Relaxed surfaces of NaZr2AlN4 (Cmcm)

Miller indices refer to the conventional cell with roughly a = 3.2 Å, b = 11.0 Å, c = 11.1 Å. A slab's termination, or an adsorbate's site, needn't be the most stable one. Unless it was free, the lattice is the bulk crystal's, which may come from another functional.

A (001) slab (4 Al, 16 N, 4 Na and 8 Zr atoms), relaxed in r2SCAN+rVV10:
32
Lattice="3.2623 0 0 0 11.1777 0 0 0 26.2626" pbc="T T F"
N 1.631 0.939 7.461
Al 0 1.707 7.521
Na 0 10.012 7.987
N 0 2.728 9.07
N 1.631 8.46 9.227
Zr 1.631 1.516 9.868
Zr 0 7.263 9.895
N 1.631 5.631 10.238
N 0 11.157 10.371
Zr 0 4.188 10.62
Zr 1.631 9.759 10.929
N 1.631 2.83 11.416
N 0 8.338 11.626
Al 1.631 3.686 13.019
Na 1.631 6.613 13.015
N 0 4.608 13.059
Na 0 1.024 13.248
Al 0 9.275 13.244
N 1.631 10.197 13.204
N 1.631 2.749 14.636
N 0 8.419 14.847
Zr 0 4.17 15.333
Zr 1.631 9.777 15.643
N 1.631 5.568 15.891
N 0 0.042 16.024
Zr 1.631 1.674 16.367
Zr 0 7.104 16.394
N 0 2.871 17.035
N 1.631 8.317 17.193
Na 1.631 4.423 18.276
Al 1.631 7.296 18.742
N 0 6.528 18.801

A (001) slab (2 Al, 8 N, 2 Na and 4 Zr atoms), relaxed in r2SCAN+rVV10 with the first 6 atoms held:
16
Lattice="3.2623 0 0 1.6311 5.5889 0 0 0 24.6345" pbc="T T F"
N 1.631 1.044 11.503
Al 3.262 1.969 11.503
Na 1.631 4.621 11.503
N 3.262 2.836 13.131
Zr 1.631 1.486 13.826
N 0 0 14.319
N 1.632 3.077 7.656
Zr 3.263 4.184 8.301
N 3.264 0.218 8.728
Zr 1.632 1.623 9.08
N 3.263 3.008 10.005
Zr 3.262 4.104 14.726
N 1.631 2.774 15.622
Na 3.262 1.118 16.685
Al 1.631 3.929 17.087
N 3.262 4.682 17.174

A (130) slab (10 Al, 40 N, 10 Na and 20 Zr atoms), relaxed in r2SCAN+rVV10:
80
Lattice="7.4284 0 0 0 11.2626 0 0 0 27.1326" pbc="T T F"
Al 1.506 8.447 7.734
N 2.128 6.762 7.953
N 2.128 10.132 7.953
Na 4.537 8.447 8.066
N 7.121 8.447 8.136
Zr 7.407 6.136 8.509
Zr 7.407 10.758 8.509
N 5.257 0.017 8.826
N 5.257 5.614 8.826
Zr 3.164 0.536 8.869
Zr 3.164 5.096 8.869
N 3.318 2.816 8.999
Na 5.761 2.816 9.098
N 0.945 1.154 9.208
N 0.945 4.478 9.208
Al 1.581 2.816 9.639
Al 6.744 8.447 9.985
N 0.009 6.811 10.484
N 0.009 10.083 10.484
Na 2.431 8.447 10.575
N 5.003 8.447 10.63
Zr 5.285 6.12 10.875
Zr 5.285 10.774 10.875
N 3.124 0.033 11.03
N 3.124 5.599 11.03
Zr 0.958 0.555 11.322
Zr 0.958 5.076 11.322
N 1.243 2.816 11.561
N 6.287 1.169 11.732
Na 3.797 2.816 11.67
N 6.287 4.463 11.732
Al 6.903 2.816 12.249
Al 4.623 8.447 12.467
N 5.27 6.824 13.027
Na 0.257 8.447 12.968
N 2.831 8.447 13.032
N 5.27 10.07 13.027
Zr 3.151 6.114 13.336
Zr 3.151 10.78 13.336
N 0.981 0 13.566
N 0.981 5.631 13.566
Zr 6.24 0.483 13.797
Zr 6.24 5.148 13.797
N 4.121 1.193 14.106
N 6.56 2.816 14.101
N 4.121 4.438 14.106
Na 1.706 2.816 14.165
Al 4.768 2.816 14.665
Al 2.488 8.447 14.884
N 3.104 6.8 15.401
N 3.104 10.094 15.401
Na 5.594 8.447 15.462
N 0.72 8.447 15.572
Zr 1.005 6.186 15.811
Zr 1.005 10.707 15.811
N 6.267 5.664 16.102
N 6.267 11.23 16.102
Zr 4.106 0.489 16.257
Zr 4.106 5.142 16.257
N 4.388 2.816 16.502
N 1.953 1.18 16.648
Na 6.96 2.816 16.558
N 1.953 4.452 16.648
Al 2.647 2.816 17.148
Al 0.382 8.447 17.494
N 1.018 6.785 17.924
N 1.018 10.109 17.924
Na 3.63 8.447 18.035
N 6.073 8.447 18.134
N 4.134 5.648 18.306
Zr 6.227 6.167 18.264
Zr 6.227 10.727 18.264
N 4.134 11.246 18.306
Zr 1.984 0.504 18.623
Zr 1.984 5.127 18.623
N 2.27 2.816 18.997
Na 4.854 2.816 19.066
N 7.263 1.131 19.179
N 7.263 4.5 19.179
Al 0.457 2.816 19.398

A (110) slab (8 Al, 32 N, 8 Na and 16 Zr atoms), relaxed in r2SCAN+rVV10:
64
Lattice="5.822 0 0 0 11.2626 0 0 0 26.9414" pbc="T T F"
N 0.174 8.447 7.55
N 1.725 1.098 7.723
N 1.725 4.533 7.723
Zr 0.457 6.266 7.748
Zr 0.457 10.628 7.748
Al 2.196 2.816 7.983
Na 3.733 8.447 8.63
N 4.742 5.722 8.929
N 4.742 11.172 8.929
Na 5.428 2.816 9.191
N 1.621 6.827 9.379
Al 0.753 8.447 9.359
N 1.621 10.067 9.379
Zr 2.808 0.531 9.536
Zr 2.808 5.101 9.536
N 3.102 2.816 9.645
N 5.327 8.447 10.732
Zr 5.677 6.107 10.861
Zr 5.677 10.787 10.861
N 1.191 1.166 11.033
N 1.191 4.465 11.033
Al 1.99 2.816 11.213
Na 3.016 8.447 11.726
N 3.967 0.005 11.972
N 3.967 5.627 11.972
Na 4.881 2.816 12.336
Al 0.033 8.447 12.532
N 0.9 6.835 12.694
N 0.9 10.058 12.694
Zr 2.124 0.485 12.928
Zr 2.124 5.147 12.928
N 2.507 2.816 13.03
N 4.567 8.447 13.911
Zr 4.95 6.116 14.014
Zr 4.95 10.778 14.014
N 0.352 1.204 14.247
N 0.352 4.427 14.247
Al 1.219 2.816 14.409
Na 2.193 8.447 14.605
N 3.107 5.636 14.969
N 3.107 11.258 14.969
Na 4.058 2.816 15.216
Al 5.084 8.447 15.728
N 0.061 6.798 15.909
N 0.061 10.096 15.909
Zr 1.397 0.476 16.081
Zr 1.397 5.155 16.081
N 1.747 2.816 16.209
N 3.972 8.447 17.297
Zr 4.266 6.162 17.405
Zr 4.266 10.732 17.405
N 5.453 1.196 17.563
Al 0.499 2.816 17.582
N 5.453 4.435 17.563
Na 1.646 8.447 17.75
N 2.332 0.091 18.012
N 2.332 5.54 18.012
Na 3.342 2.816 18.311
Al 4.878 8.447 18.958
Zr 0.795 0.634 19.193
Zr 0.795 4.997 19.193
N 5.349 6.73 19.218
N 5.349 10.164 19.218
N 1.078 2.816 19.391
